Relaxed structures from a DFT study of the reaction C2H5* → H* + C2H4(g) (β-hydride elimination; the group's β H atom goes to a surface As atom that is bonded to its site) at two bonded surface atoms (Ga-C2H5 and bare As) on otherwise clean GaAs(110)

They can include metastable forms and reference structures, such as a clean host or a free molecule. Learned potentials proposed many of the starting structures, and made any amorphous part.

A slab (As30C2Ga30H17, net moment 1 μB), relaxed in r2SCAN+rVV10 with the first 24 atoms held:
79
Lattice="11.9806 0 0 0 11.2954 0 0 0 25" pbc="T T F"
H 0 0.529 6.033
H 3.994 0.529 6.033
H 7.987 0.529 6.033
H 1.997 3.73 6
H 5.99 3.73 6
H 9.984 3.73 6
H 0 6.176 6.033
H 3.994 6.176 6.033
H 7.987 6.176 6.033
H 1.997 9.378 6
H 5.99 9.378 6
H 9.984 9.378 6
As 0 1.412 7.282
As 3.994 1.412 7.282
As 7.987 1.412 7.282
Ga 1.997 2.824 7.282
Ga 5.99 2.824 7.282
Ga 9.984 2.824 7.282
As 0 7.06 7.282
As 3.994 7.06 7.282
As 7.987 7.06 7.282
Ga 1.997 8.472 7.282
Ga 5.99 8.472 7.282
Ga 9.984 8.472 7.282
Ga 0.003 5.573 9.24
Ga 3.998 5.571 9.241
Ga 7.977 5.573 9.245
Ga 0.001 11.221 9.244
Ga 3.996 11.226 9.245
Ga 7.987 11.216 9.229
As 1.998 4.162 9.294
As 5.989 4.152 9.305
As 9.982 4.169 9.286
As 2.001 9.81 9.29
As 5.99 9.806 9.294
As 9.984 9.805 9.293
As 7.984 1.336 11.227
As 0.003 1.325 11.264
As 3.993 1.323 11.264
Ga 2.002 2.748 11.271
Ga 5.98 2.748 11.3
Ga 9.988 2.745 11.252
As 0.006 6.967 11.259
As 3.993 6.955 11.268
As 7.98 6.952 11.279
Ga 2 8.391 11.259
Ga 5.985 8.382 11.264
Ga 9.979 8.376 11.261
As 9.99 4.204 13.232
As 2.01 9.837 13.239
As 9.982 9.829 13.245
Ga 7.972 11.224 13.248
Ga 3.995 -0.001 13.349
As 5.993 4.096 13.324
As 2.009 4.164 13.278
Ga 0.024 5.603 13.324
Ga 4.027 5.576 13.332
As 5.969 9.831 13.251
Ga 0.003 11.239 13.318
Ga 7.941 5.574 13.351
Ga 10.096 2.385 14.802
Ga 1.997 8.007 14.8
Ga 5.988 7.998 14.816
Ga 9.986 7.992 14.804
Ga 2.008 2.322 14.854
As 7.916 1.447 15.152
Ga 5.754 2.78 15.422
As 0.012 1.125 15.502
As 3.961 1.115 15.509
As 0.005 6.814 15.476
As 3.987 6.816 15.473
As 7.991 6.821 15.486
H 6.831 4.439 17.017
C 5.961 3.784 17.112
H 5.085 4.433 17.208
H 6.975 2.211 18.229
C 6.094 2.853 18.313
H 5.225 2.198 18.415
H 6.19 3.416 19.246

A slab (As30Ga30H13, net moment 1 μB), relaxed in r2SCAN+rVV10 with the first 24 atoms held:
73
Lattice="11.9806 0 0 0 11.2954 0 0 0 25" pbc="T T F"
H 0 0.529 6.033
H 3.994 0.529 6.033
H 7.987 0.529 6.033
H 1.997 3.73 6
H 5.99 3.73 6
H 9.984 3.73 6
H 0 6.176 6.033
H 3.994 6.176 6.033
H 7.987 6.176 6.033
H 1.997 9.378 6
H 5.99 9.378 6
H 9.984 9.378 6
As 0 1.412 7.282
As 3.994 1.412 7.282
As 7.987 1.412 7.282
Ga 1.997 2.824 7.282
Ga 5.99 2.824 7.282
Ga 9.984 2.824 7.282
As 0 7.06 7.282
As 3.994 7.06 7.282
As 7.987 7.06 7.282
Ga 1.997 8.472 7.282
Ga 5.99 8.472 7.282
Ga 9.984 8.472 7.282
Ga 0.005 5.571 9.238
Ga 3.996 5.573 9.24
Ga 7.978 5.574 9.243
Ga 0.001 11.218 9.242
Ga 3.994 11.224 9.246
Ga 7.987 11.213 9.229
As 1.999 4.158 9.296
As 5.988 4.157 9.296
As 9.982 4.167 9.287
As 1.999 9.811 9.291
As 5.989 9.806 9.297
As 9.985 9.804 9.297
As 7.982 1.331 11.234
Ga 9.992 2.734 11.245
As 0.005 1.313 11.27
As 3.995 1.319 11.271
Ga 2.001 2.74 11.27
Ga 5.978 2.749 11.284
As 0.011 6.962 11.259
As 3.987 6.962 11.265
As 7.981 6.957 11.276
Ga 1.999 8.394 11.262
Ga 5.983 8.383 11.268
Ga 9.985 8.369 11.261
As 9.99 4.198 13.222
Ga 7.982 11.194 13.223
As 5.98 4.119 13.295
As 2.01 4.155 13.278
Ga 0.024 5.593 13.318
Ga 4.023 5.579 13.318
Ga 7.94 5.574 13.338
As 2.016 9.827 13.257
As 5.968 9.824 13.27
As 9.991 9.804 13.261
Ga 0.007 11.226 13.326
Ga 3.998 0.005 13.364
Ga 10.142 2.41 14.801
Ga 2.002 7.985 14.811
Ga 5.987 7.975 14.825
Ga 9.983 7.959 14.816
Ga 2.012 2.322 14.861
As 7.935 1.462 15.142
Ga 5.762 2.8 15.387
As 0.019 1.118 15.515
As 3.961 1.118 15.546
As 0.008 6.788 15.48
As 3.991 6.785 15.48
As 7.984 6.786 15.493
H 8.148 0.495 16.284
